Relaxed crystal structures

SrAg2SiTe4 (I222), relaxed in r2SCAN:
{"group": "I222", "cell": {"a": 7.529, "b": 7.746, "c": 8.521}, "sites": [["Ag", "4i", 0, 0, 0.3229], ["Sr", "2b", 0.5, 0, 0], ["Si", "2d", 0, 0.5, 0], ["Te", "8k", 0.1941, 0.3082, 0.8332]]}

Hg4TeSe2S (I-42m), relaxed in r2SCAN:
{"group": "I-42m", "cell": {"a": 6.235, "c": 12.422}, "sites": [["Hg", "8i", 0.2335, 0.2335, 0.3741], ["Te", "2a", 0, 0, 0], ["Se", "4d", 0, 0.5, 0.25], ["S", "2b", 0, 0, 0.5]]}
